Relaxed structures: Ia-3 La2O3(110) on P-62m CaP(10-10)

1 cell of La2O3(110) on 2 of CaP(10-10), with [1-1-1] along [1-213]; the film is strained by +0.7% and −4.9% in the plane and +2.0% along its normal. The learned potential PET-MAD placed the film on the substrate, for up to three pairs of terminations. DFT then relaxed up to 6 Å on each side of the interface, with the rest of the substrate held and the rest of the film rigid, and the same atoms of each slab alone.

The interface (48 Ca, 40 La, 60 O and 48 P atoms), relaxed in r2SCAN+rVV10:
196
Lattice="5.7042 7.626 0 -5.7042 7.626 0 0 0 60.48" pbc="T T F"
Ca -2.852 5.466 7.674
Ca 2.852 5.466 7.674
P -4.599 7.566 7.708
P -1.113 7.575 7.707
P 1.105 7.566 7.708
P 4.591 7.575 7.707
Ca 0.001 2.434 7.95
Ca 0.001 10.06 7.95
P -1.726 3.786 9.791
P 1.726 3.79 9.795
Ca -2.852 8.672 9.842
Ca 2.852 8.672 9.842
P -1.726 11.412 9.791
P 1.726 11.416 9.795
Ca -0.003 6.144 9.911
Ca -0.003 13.77 9.911
Ca 0 2.622 11.905
Ca 0 10.248 11.905
P -4.557 7.626 12.055
P -1.147 7.626 12.055
P 1.147 7.626 12.055
P 4.557 7.626 12.055
Ca -2.852 5.176 12.214
Ca 2.852 5.176 12.214
Ca -2.852 8.989 14.097
Ca 2.852 8.989 14.097
P -1.148 3.813 14.256
P 1.148 3.813 14.256
P -1.147 11.439 14.256
P 1.147 11.439 14.256
Ca 0 6.451 14.423
Ca 0 14.077 14.423
Ca 0 2.349 16.457
Ca -2.852 4.9 16.457
Ca 2.852 4.9 16.457
P -3.97 7.626 16.457
P -1.734 7.626 16.457
P 1.734 7.626 16.457
P 3.97 7.626 16.457
Ca 0 9.975 16.457
Ca 0 6.451 18.492
Ca 0 14.077 18.492
P -1.148 3.813 18.659
P 1.148 3.813 18.659
P -1.147 11.439 18.659
P 1.147 11.439 18.659
Ca -2.852 8.989 18.818
Ca 2.852 8.989 18.818
Ca -2.852 5.176 20.701
Ca 2.852 5.176 20.701
P -4.557 7.626 20.86
P -1.147 7.626 20.86
P 1.147 7.626 20.86
P 4.557 7.626 20.86
Ca 0 2.638 21.027
Ca 0 10.264 21.027
P -1.734 3.813 23.062
P 1.734 3.813 23.062
Ca 0 6.162 23.062
Ca -2.852 8.713 23.062
Ca 2.852 8.713 23.062
P -1.734 11.439 23.062
P 1.734 11.439 23.062
Ca 0 13.788 23.062
Ca 0 2.638 25.096
Ca 0 10.264 25.096
P -4.557 7.626 25.263
P -1.147 7.626 25.263
P 1.147 7.626 25.263
P 4.557 7.626 25.263
Ca -2.852 5.176 25.423
Ca 2.852 5.176 25.423
Ca -2.869 9.037 27.246
Ca 2.851 8.993 27.34
P -1.098 3.811 27.36
P -1.181 11.496 27.436
P 1.093 11.466 27.423
P 1.171 3.816 27.486
Ca 0.046 6.479 27.63
Ca -0.079 14.13 27.758
Ca -2.804 5.109 29.166
P -1.836 7.769 29.532
Ca -0.054 2.317 29.631
Ca -0.024 9.931 29.561
P 1.718 7.647 29.675
Ca 2.841 4.974 29.785
P 3.946 7.648 29.866
P -4.017 7.593 30.05
P -1.524 4.009 31.327
Ca -0.317 6.651 31.6
P -0.691 11.661 31.595
P 0.685 3.979 31.879
Ca 2.719 9.326 32.012
Ca -2.845 9.637 32.075
Ca -3.81 5.669 32.374
P 0.042 9.767 32.583
O -1.798 6.319 33.561
O 0.674 13.668 34.112
La 4.935 7.834 34.169
O 3.488 9.704 34.195
O -2.686 9.765 34.326
La -1.065 4.133 34.36
La -1.153 11.878 34.599
O 3.47 6.334 34.816
La -1.081 8.11 34.788
O 0.531 4.177 36.055
O 0.221 0.506 36.193
La -3.958 6.075 36.225
O 0.478 11.679 36.177
O -2.334 4.369 36.333
O 0.708 7.918 36.264
La 1.971 9.962 36.39
La -3.793 9.878 36.453
La 2.038 5.954 36.696
O -2.335 7.915 36.737
O -2.295 11.607 36.761
La -0.862 4.024 38.193
O 3.439 9.655 38.26
O 0.518 9.97 38.4
O 0.874 13.651 38.388
La -0.587 7.974 38.503
La 5.151 7.989 38.52
O 0.793 2.403 38.646
O 0.489 5.902 38.617
O 3.464 6.376 38.583
La -0.788 11.924 38.597
O -2.236 7.942 40.202
O -2.045 4.313 40.288
La 2.069 10.038 40.253
O -2.467 11.621 40.441
La -3.692 6.049 40.515
La 2.013 6.052 40.515
O 0.786 8.11 40.586
O -5.337 7.788 40.744
La -3.745 9.687 40.778
O 0.556 11.788 40.826
La -0.84 7.784 42.299
O 3.533 6.242 42.394
O 3.142 9.739 42.413
O 0.552 5.759 42.451
La -1.187 4.152 42.562
La -1.115 11.775 42.558
O 0.548 2.536 42.665
O -2.56 6.174 42.711
O -2.17 9.674 42.724
La 4.873 8.135 42.819
La 1.968 6.231 44.337
O 0.555 11.746 44.293
O 0.363 8.122 44.376
O -4.918 7.804 44.533
La -3.691 9.858 44.604
La 2.015 9.864 44.604
O -2.473 11.918 44.677
O -2.042 3.98 44.829
La -3.647 5.868 44.869
O 3.469 7.981 44.913
La -0.848 11.592 46.387
O 0.491 2.428 46.48
O 0.882 5.933 46.5
O -2.228 9.566 46.543
La -0.488 7.951 46.645
La 5.14 7.951 46.649
O -2.228 6.346 46.754
O 0.878 9.989 46.796
O 0.493 13.482 46.814
La -0.839 4.317 46.908
O 3.443 7.971 48.35
La -3.638 10.043 48.415
O -2.063 11.953 48.423
O -2.451 3.99 48.641
La 1.99 6.049 48.678
La -3.663 6.063 48.668
O -4.904 8.113 48.72
O 0.353 7.8 48.934
La 1.952 9.693 48.914
O 0.539 4.159 48.997
La 4.903 7.804 50.438
O -2.491 9.721 50.534
O 0.565 13.395 50.548
O -2.183 6.24 50.592
La -1.141 11.767 50.67
La -1.109 4.152 50.805
O 3.156 6.167 50.842
O 3.479 9.657 50.938
O 0.594 10.138 50.915
La -0.777 8.065 51.129
O 0.725 4.264 52.266
O -5.258 8.208 52.335
La -3.73 6.298 52.424
La -3.623 9.856 52.588
O 1.055 7.808 52.721
La 2.026 9.893 52.655
O -2.727 4.263 52.765
O -2.024 11.672 52.833
La 2.176 5.814 52.893
O -2.311 8.002 52.901

The strained slab of Ia-3 La2O3(110) alone (40 La and 60 O atoms), relaxed in r2SCAN+rVV10:
100
Lattice="5.7042 7.626 0 -5.7042 7.626 0 0 0 32" pbc="T T F"
O -1.982 6.198 6.719
La 4.848 7.772 6.663
O -2.614 9.84 6.789
O 0.381 13.475 6.803
La -1.124 4.177 6.943
O 3.676 9.739 6.941
La -1.28 11.814 6.913
O 3.249 6.352 7.157
La -0.964 8.24 7.152
O 0.305 10.252 7.256
O 0.54 4.164 8.515
La -3.764 6.212 8.472
O 0.322 0.524 8.603
La 2 9.82 8.75
O -2.441 4.279 8.849
O 0.711 7.803 8.786
La -3.714 9.891 8.877
O -2.261 8.006 9.135
O -2.087 11.649 9.121
La 2.039 5.924 9.162
La -0.881 3.975 10.66
O 0.509 10.061 10.726
O 0.908 13.56 10.715
O 3.483 9.579 10.783
La -0.571 7.985 10.903
La 5.213 7.961 10.899
O 3.478 6.37 11.038
O 0.837 2.397 11.069
O 0.464 5.872 11.082
La -0.822 11.958 11.154
O -2.249 7.948 12.626
O -2.058 4.32 12.712
La 2.056 10.045 12.677
La -3.705 6.056 12.939
La 2 6.058 12.938
O -2.48 11.628 12.865
O 0.773 8.117 13.009
O -5.35 7.795 13.168
La -3.758 9.694 13.202
O 0.543 11.795 13.25
La -0.853 7.791 14.723
O 3.52 6.249 14.818
O 3.129 9.746 14.836
O 0.539 5.766 14.875
La -1.2 4.159 14.986
La -1.128 11.782 14.981
O 0.535 2.543 15.089
O -2.573 6.181 15.134
O -2.183 9.681 15.148
La 4.86 8.142 15.242
O 0.542 11.753 16.716
La 1.955 6.238 16.761
O 0.35 8.129 16.799
O -4.931 7.811 16.956
La -3.704 9.865 17.028
La 2.002 9.87 17.028
O -2.486 11.925 17.101
O -2.055 3.986 17.253
La -3.66 5.875 17.293
O 3.456 7.988 17.337
La -0.861 11.599 18.811
O 0.478 2.435 18.904
O 0.869 5.939 18.924
O -2.241 9.572 18.967
La -0.501 7.957 19.069
La 5.127 7.957 19.073
O -2.242 6.353 19.177
O 0.865 9.995 19.22
O 0.48 13.489 19.238
La -0.852 4.324 19.331
O 3.43 7.978 20.774
La -3.651 10.049 20.838
O -2.076 11.96 20.846
O -2.464 3.997 21.064
La -3.675 6.07 21.092
La 1.977 6.056 21.101
O -4.917 8.119 21.144
La 1.939 9.7 21.337
O 0.526 4.166 21.421
O 0.34 7.806 21.358
La 4.889 7.811 22.862
O -2.196 6.247 23.016
O -2.504 9.728 22.958
O 0.552 13.402 22.972
La -1.154 11.774 23.093
La -1.122 4.159 23.229
O 3.143 6.174 23.265
O 0.581 10.145 23.339
O 3.466 9.664 23.362
La -0.79 8.072 23.553
O 0.712 4.271 24.69
O 0.433 0.589 24.759
La -3.743 6.305 24.848
La -3.636 9.862 25.012
O 1.042 7.815 25.145
La 2.013 9.899 25.079
O -2.74 4.269 25.189
La 2.163 5.82 25.317
O -2.324 8.009 25.324
O -2.037 11.678 25.257

The interface (48 Ca, 40 La, 60 O and 48 P atoms), relaxed in r2SCAN+rVV10:
196
Lattice="5.7042 7.626 0 -5.7042 7.626 0 0 0 60.48" pbc="T T F"
Ca -2.852 5.466 7.617
Ca 2.852 5.466 7.617
P -4.599 7.566 7.651
P -1.113 7.575 7.65
P 1.105 7.566 7.651
P 4.591 7.575 7.65
Ca 0.001 2.434 7.893
Ca 0.001 10.06 7.893
P -1.726 3.786 9.734
P 1.726 3.79 9.737
P -1.726 11.412 9.734
P 1.726 11.416 9.737
Ca -2.852 8.672 9.785
Ca 2.852 8.672 9.785
Ca -0.003 6.144 9.854
Ca -0.003 13.77 9.854
Ca 0 2.622 11.847
Ca 0 10.248 11.847
P -4.557 7.626 11.997
P -1.147 7.626 11.997
P 1.147 7.626 11.997
P 4.557 7.626 11.997
Ca -2.852 5.176 12.157
Ca 2.852 5.176 12.157
Ca -2.852 8.989 14.039
Ca 2.852 8.989 14.039
P -1.148 3.813 14.199
P 1.148 3.813 14.199
P -1.147 11.439 14.199
P 1.147 11.439 14.199
Ca 0 6.451 14.366
Ca 0 14.077 14.366
Ca 0 2.349 16.4
Ca -2.852 4.9 16.4
Ca 2.852 4.9 16.4
P -3.97 7.626 16.4
P -1.734 7.626 16.4
P 1.734 7.626 16.4
P 3.97 7.626 16.4
Ca 0 9.975 16.4
Ca 0 6.451 18.435
Ca 0 14.077 18.435
P -1.148 3.813 18.602
P 1.148 3.813 18.602
P -1.147 11.439 18.602
P 1.147 11.439 18.602
Ca -2.852 8.989 18.761
Ca 2.852 8.989 18.761
Ca -2.852 5.176 20.644
Ca 2.852 5.176 20.644
P -4.557 7.626 20.803
P -1.147 7.626 20.803
P 1.147 7.626 20.803
P 4.557 7.626 20.803
Ca 0 2.638 20.97
Ca 0 10.264 20.97
P -1.734 3.813 23.004
P 1.734 3.813 23.004
Ca 0 6.162 23.004
Ca -2.852 8.713 23.004
Ca 2.852 8.713 23.004
P -1.734 11.439 23.004
P 1.734 11.439 23.004
Ca 0 13.788 23.004
Ca 0 2.638 25.039
Ca 0 10.264 25.039
P -4.557 7.626 25.206
P -1.147 7.626 25.206
P 1.147 7.626 25.206
P 4.557 7.626 25.206
Ca -2.852 5.176 25.365
Ca 2.852 5.176 25.365
Ca -2.859 9.036 27.177
P -1.094 3.802 27.304
Ca 2.833 9.005 27.288
P 1.166 3.802 27.384
P -1.188 11.506 27.369
P 1.082 11.485 27.405
Ca 0.042 6.485 27.575
Ca -0.068 14.141 27.728
Ca -2.743 5.108 29.113
P -1.814 7.713 29.409
Ca -0.1 9.969 29.548
Ca -0.077 2.294 29.559
Ca 2.728 4.999 29.635
P 1.706 7.714 29.628
P 3.93 7.657 29.795
P -3.959 7.604 30.093
P -1.673 4.03 31.462
P 0.589 4.136 31.494
Ca -0.272 6.695 31.564
P -1.089 11.703 31.57
Ca 2.751 9.25 32.038
Ca 1.447 12.998 32.095
P 0.132 10.019 32.386
Ca -3.391 9.852 32.543
O -0.543 6.249 33.815
O 0.89 13.612 34.138
O 0.709 2.054 34.152
La 5.043 7.86 34.334
La -0.749 3.941 34.356
O 3.41 9.557 34.385
La -0.913 11.924 34.48
O -2.282 10.045 34.582
La -0.759 8.215 34.696
O 3.545 6.139 34.944
O 0.823 8.101 36.342
La -3.774 9.658 36.276
O 0.721 4.048 36.445
O -2.182 4.355 36.442
La -3.886 5.968 36.373
O 0.45 11.52 36.363
La 1.889 6.044 36.513
O -2.257 7.699 36.458
O -5.406 7.929 36.508
La 2.26 9.976 36.543
O 3.523 5.972 38.199
La -0.77 8.136 38.297
O -2.375 10.053 38.279
La -0.76 4.146 38.435
O 3.804 9.683 38.353
La -0.658 11.721 38.545
O 0.493 6.171 38.576
La 5.035 7.722 38.745
O 0.971 13.492 38.683
O 0.76 9.831 38.829
La 2.13 5.845 40.268
O 0.75 3.818 40.424
O -2.235 4.306 40.361
O -1.844 7.811 40.381
La -3.214 9.829 40.526
La 2.413 9.829 40.53
O -4.955 8.225 40.635
O 3.471 7.735 40.695
O -1.848 11.867 40.678
La -3.566 6.196 40.789
La -0.657 4.291 42.311
O 0.933 6.192 42.346
O 0.742 9.82 42.26
O 0.511 13.5 42.499
La -0.714 7.928 42.573
La 4.99 7.93 42.573
O 3.764 9.989 42.644
O -2.359 9.667 42.802
La -0.767 11.565 42.836
O -2.17 6.041 42.884
La 2.138 9.663 44.357
O 0.416 3.992 44.471
O 3.53 7.637 44.509
O -4.897 8.121 44.452
La -3.841 6.028 44.616
La 1.791 6.031 44.62
O -2.178 12.04 44.723
O 0.418 8.053 44.769
O 0.808 11.553 44.782
La -3.557 10.013 44.877
O -2.171 5.999 46.35
La 4.946 8.11 46.395
O 3.341 10.001 46.434
O -1.94 9.683 46.591
La -0.711 4.116 46.662
La -0.713 11.737 46.662
O 0.505 13.797 46.735
O 0.936 5.858 46.887
La -0.669 7.747 46.927
O 0.743 2.234 46.971
La -3.541 5.845 48.436
O 3.818 7.772 48.512
O -2.248 11.926 48.51
O 0.761 11.425 48.551
La -3.296 9.813 48.688
La 2.484 9.831 48.683
O 0.759 8.216 48.799
O -1.812 4.233 48.874
La 2.105 6.184 48.919
O -2.208 7.736 48.877
O 0.733 2.168 50.439
La -0.676 11.865 50.427
O 0.91 13.771 50.449
O 0.563 5.901 50.74
La 4.981 7.905 50.683
La -0.713 7.981 50.835
O -2.012 9.999 50.802
O 3.318 9.645 50.971
La -0.778 3.967 51.096
O 3.53 6.006 51.086
O -2.378 7.561 52.344
La -3.686 9.559 52.437
O 0.517 11.454 52.42
La -3.971 5.991 52.643
La 1.89 5.986 52.666
O 0.98 8.056 52.659
O -2.311 4.321 52.767
O -5.347 7.958 52.773
O 1.02 3.98 52.853
La 2.132 10.023 52.923

The strained slab of Ia-3 La2O3(110) alone (40 La and 60 O atoms), relaxed in r2SCAN+rVV10:
100
Lattice="5.7042 7.626 0 -5.7042 7.626 0 0 0 32" pbc="T T F"
O 0.636 2.169 6.626
La -0.568 11.982 6.68
O 0.926 13.755 6.699
O 0.245 5.917 6.806
La -0.709 7.924 6.92
La 5.045 7.937 6.927
O -1.709 10.008 6.88
La -0.761 3.879 7.131
O 3.432 9.591 7.227
O 3.712 5.9 7.312
La -3.53 9.717 8.423
O -2.153 7.666 8.648
O 0.746 8.149 8.633
O 0.416 11.634 8.716
La 1.837 6.029 8.753
La -3.897 6.036 8.874
O 0.781 3.935 8.96
O -2.18 4.41 9.01
O -5.255 8.072 9.005
La 2.162 10.012 9.129
O 3.504 6.027 10.569
La -0.79 8.123 10.635
O -2.391 10.009 10.637
O 3.759 9.692 10.847
La -0.697 4.113 10.899
O 0.503 6.189 10.93
La -0.756 11.758 10.886
O 0.91 13.48 11.135
La 5.032 7.755 11.157
O 0.698 9.837 11.219
La 2.122 5.863 12.669
O 0.742 3.836 12.825
O -2.244 4.325 12.762
O -1.852 7.829 12.782
La -3.223 9.847 12.927
La 2.405 9.847 12.931
O -4.963 8.243 13.035
O 3.463 7.753 13.096
O -1.856 11.885 13.078
La -3.574 6.214 13.19
La -0.666 4.309 14.712
O 0.925 6.21 14.746
O 0.734 9.838 14.66
O 0.503 13.518 14.9
La -0.722 7.946 14.974
La 4.982 7.948 14.973
O 3.755 10.007 15.044
O -2.367 9.685 15.203
La -0.775 11.584 15.236
O -2.179 6.059 15.285
La 2.13 9.681 16.758
O 0.408 4.01 16.871
O 3.522 7.656 16.91
O -4.905 8.139 16.852
La -3.849 6.046 17.016
La 1.783 6.049 17.021
O -2.187 12.059 17.124
O 0.41 8.071 17.169
O 0.8 11.571 17.183
La -3.565 10.032 17.277
O -2.179 6.017 18.751
La 4.938 8.128 18.796
O 3.333 10.019 18.834
O -1.949 9.701 18.991
La -0.72 4.134 19.063
La -0.722 11.755 19.063
O 0.496 13.815 19.136
O 0.928 5.877 19.288
La -0.677 7.765 19.328
O 0.735 2.252 19.372
La -3.549 5.863 20.837
O 3.81 7.791 20.913
O -2.256 11.944 20.911
O 0.753 11.444 20.952
La -3.304 9.831 21.089
La 2.475 9.849 21.084
O 0.751 8.234 21.2
O -1.821 4.252 21.274
La 2.097 6.203 21.32
O -2.217 7.755 21.278
O 0.724 2.186 22.839
La -0.684 11.883 22.828
O 0.902 13.789 22.85
O 0.555 5.919 23.14
La 4.973 7.923 23.084
La -0.722 7.999 23.236
O -2.02 10.018 23.203
O 3.31 9.663 23.372
La -0.786 3.985 23.496
O 3.522 6.025 23.487
O -2.387 7.579 24.744
La -3.694 9.577 24.837
O 0.508 11.472 24.821
La -3.979 6.009 25.043
La 1.882 6.004 25.067
O 0.971 8.074 25.059
O -2.319 4.339 25.168
O -5.355 7.977 25.174
O 1.012 3.998 25.254
La 2.124 10.041 25.323
